Relaxed surfaces of P3BO8Na6 (Imm2)

Miller indices refer to the conventional cell with roughly a = 6.5 Å, b = 55.0 Å, c = 5.5 Å. A slab's termination, or an adsorbate's site, needn't be the most stable one. Unless it was free, the lattice is the bulk crystal's, which may come from another functional.

A (010) slab (4 B, 24 Na, 32 O and 12 P atoms), relaxed in r2SCAN+rVV10 with the first 42 atoms held:
72
Lattice="5.4581 0 0 0 6.6027 0 0 0 39.1981" pbc="T T F"
Na 0.127 3.301 11.399
O 3.305 3.301 11.851
O 0.593 0 12.664
Na 2.86 0 13.114
P 2.815 3.301 13.324
O 1.276 3.301 13.356
O 3.343 2.038 14.051
O 3.343 4.565 14.051
Na 0.116 1.608 14.162
Na 0.116 4.995 14.162
Na 2.843 1.701 16.234
Na 2.843 4.902 16.234
O 0.614 1.267 16.348
O 0.614 5.336 16.348
O 4.004 0 17.03
P 0.088 0 17.073
Na 0.128 3.301 17.341
O 3.303 3.301 17.765
O 0.571 0 18.545
Na 2.857 0 18.966
P 2.816 3.301 19.235
O 1.275 3.301 19.276
O 3.342 2.035 19.962
O 3.342 4.568 19.962
Na 0.114 1.602 20.078
Na 0.114 5 20.078
Na 2.844 1.699 22.144
Na 2.844 4.904 22.144
O 0.612 1.267 22.26
O 0.612 5.336 22.26
O 4.004 0 22.945
P 0.087 0 22.987
Na 0.128 3.301 23.255
O 3.3 3.301 23.677
O 0.574 0 24.457
Na 2.857 0 24.88
P 2.817 3.301 25.148
O 1.275 3.301 25.192
O 3.343 2.034 25.873
O 3.343 4.568 25.873
Na 0.114 1.6 25.988
Na 0.114 5.002 25.988
P 2.141 1.65 7.349
P 2.141 4.952 7.349
B 1.25 0 7.407
P 4.872 0 7.434
B 3.984 1.649 7.39
B 1.254 3.301 7.407
B 3.984 4.954 7.39
P 4.873 3.301 7.463
Na 2.81 1.646 10.44
Na 2.81 4.957 10.44
O 0.618 1.274 10.478
O 0.618 5.328 10.478
P 0.106 0 11.185
O 4.014 0 11.172
Na 2.839 1.7 28.06
Na 2.839 4.903 28.06
O 0.609 1.263 28.174
O 0.609 5.339 28.174
P 0.076 0 28.896
O 3.996 0 28.853
Na 0.123 3.301 29.109
O 3.309 3.301 29.563
O 0.554 0 30.375
Na 2.843 0 30.805
P 2.823 3.301 31.045
O 1.271 3.301 31.053
O 3.332 2.024 31.747
O 3.332 4.579 31.747
Na 0.054 1.669 31.774
Na 0.054 4.934 31.774
